Relaxed surfaces of Zn3Mg4O7 (I4/mmm)

Miller indices refer to the conventional cell with roughly a = 3.0 Å, c = 29.6 Å. A slab's termination, or an adsorbate's site, needn't be the most stable one. Unless it was free, the lattice is the bulk crystal's, which may come from another functional.

A (001) slab (4 Mg, 7 O and 3 Zn atoms), relaxed in r2SCAN with the first 6 atoms held:
14
Lattice="2.9959 0 0 0 2.9959 0 0 0 27.0087" pbc="T T F"
O 0 0 11.362
Mg 1.498 1.498 11.394
Zn 0 0 13.486
O 1.498 1.498 13.494
O 0 0 15.609
Mg 1.498 1.498 15.61
O 0 0 7.149
Zn 1.498 1.498 7.173
Mg 0 0 9.258
O 1.498 1.498 9.292
Zn 0 0 17.739
O 1.498 1.498 17.718
Mg 1.498 1.498 19.791
O 0 0 19.873

A (110) slab (20 Mg, 35 O and 15 Zn atoms), relaxed in r2SCAN:
70
Lattice="4.2368 0 0 -2.1184 14.8034 0 0 0 22.7936" pbc="T T F"
O 2.118 0 7.103
O 2.118 4.231 7.106
O 0 10.572 7.106
Zn 0 0 7.17
O 0 2.119 7.168
Mg 2.118 2.117 7.193
Zn 0 4.242 7.169
Mg 2.118 6.331 7.206
O 0 6.352 7.168
Mg 0 8.472 7.206
O 2.118 8.451 7.168
Zn 2.118 10.561 7.169
Mg 0 12.686 7.193
O 2.118 12.684 7.168
O 0 0 9.276
Zn 2.118 0 9.254
Mg 0 2.117 9.283
O 2.118 2.117 9.282
O 0 4.231 9.281
Zn 2.118 4.237 9.255
Mg 0 6.329 9.288
O 2.118 6.364 9.288
O 0 8.439 9.288
Mg 2.118 8.474 9.288
Zn 0 10.567 9.255
O 2.118 10.572 9.281
O 0 12.686 9.282
Mg 2.118 12.687 9.283
Zn 0 0 11.397
O 2.118 0 11.397
O 0 2.116 11.397
Mg 2.118 2.115 11.397
Zn 0 4.237 11.397
O 2.118 4.23 11.397
Mg 2.118 6.327 11.397
O 0 6.367 11.397
O 2.118 8.436 11.397
Mg 0 8.477 11.397
O 0 10.573 11.397
Zn 2.118 10.566 11.397
Mg 0 12.688 11.397
O 2.118 12.687 11.397
O 0 0 13.518
Zn 2.118 0 13.54
Mg 0 2.117 13.511
O 2.118 2.117 13.511
O 0 4.231 13.512
Zn 2.118 4.237 13.539
Mg 0 6.329 13.505
O 2.118 6.364 13.506
O 0 8.439 13.506
Mg 2.118 8.474 13.505
Zn 0 10.567 13.539
O 2.118 10.572 13.512
O 0 12.686 13.511
Mg 2.118 12.687 13.511
Zn 0 0 15.624
O 0 2.119 15.626
Mg 2.118 2.117 15.601
Zn 0 4.242 15.625
Mg 2.118 6.331 15.588
O 0 6.352 15.626
Mg 0 8.472 15.588
O 2.118 8.451 15.626
Zn 2.118 10.561 15.625
Mg 0 12.686 15.601
O 2.118 12.684 15.626
O 2.118 0 15.691
O 2.118 4.231 15.687
O 0 10.572 15.687

A (112) slab (20 Mg, 35 O and 15 Zn atoms), relaxed in r2SCAN with the first 26 atoms held:
70
Lattice="4.2368 0 0 0 14.9542 0 0 0 24.5051" pbc="T T F"
O 0 9.862 10.454
Zn 2.118 9.854 10.453
Mg 0 11.957 10.754
O 2.118 11.955 10.754
O 0 14.054 11.054
Zn 2.118 14.054 11.054
Mg 0 1.197 11.354
O 2.118 1.198 11.354
O 0 3.292 11.654
Zn 2.118 3.3 11.655
Mg 0 5.37 11.951
O 2.118 5.402 11.956
O 0 7.452 12.249
Mg 2.118 7.484 12.254
Zn 0 9.554 12.55
O 2.118 9.562 12.551
O 0 11.655 12.851
Mg 2.118 11.657 12.851
Zn 0 13.754 13.151
O 2.118 13.754 13.151
O 0 0.898 13.451
Mg 2.118 0.897 13.451
Zn 0 2.999 13.752
O 2.118 2.992 13.751
Mg 2.118 5.07 14.048
O 0 5.102 14.053
O 2.118 2.07 7.119
Mg 0 2.127 7.2
Zn 2.118 4.034 7.484
O 0 4.073 7.468
Mg 0 6.053 7.833
O 2.118 6.066 7.795
O 0 8.101 8.08
Mg 2.118 8.117 8.122
O 2.118 10.176 8.305
Zn 0 10.156 8.364
O 0 12.224 8.663
Mg 2.118 12.224 8.694
O 2.118 14.283 8.929
Zn 0 14.263 8.984
O 0 1.42 9.129
Mg 2.118 1.425 9.108
Zn 0 3.646 9.566
O 2.118 3.603 9.591
O 0 5.734 9.893
Mg 2.118 5.687 9.88
Mg 0 7.803 10.184
O 2.118 7.768 10.177
O 2.118 7.137 14.329
Mg 0 7.173 14.329
O 0 9.232 14.621
Zn 2.118 9.232 14.651
Mg 0 11.324 14.92
O 2.118 11.331 14.931
O 0 13.526 15.437
Mg 0 0.694 15.505
O 2.118 0.681 15.531
Zn 2.118 13.555 15.508
Zn 2.118 2.726 15.847
O 0 2.712 15.899
Mg 0 4.763 16.102
O 2.118 4.784 16.145
O 0 6.821 16.428
Mg 2.118 6.847 16.394
Zn 0 8.845 16.718
O 2.118 8.859 16.784
O 0 10.87 16.992
Mg 2.118 10.89 16.97
Zn 0 12.81 17.367
O 2.118 12.856 17.45
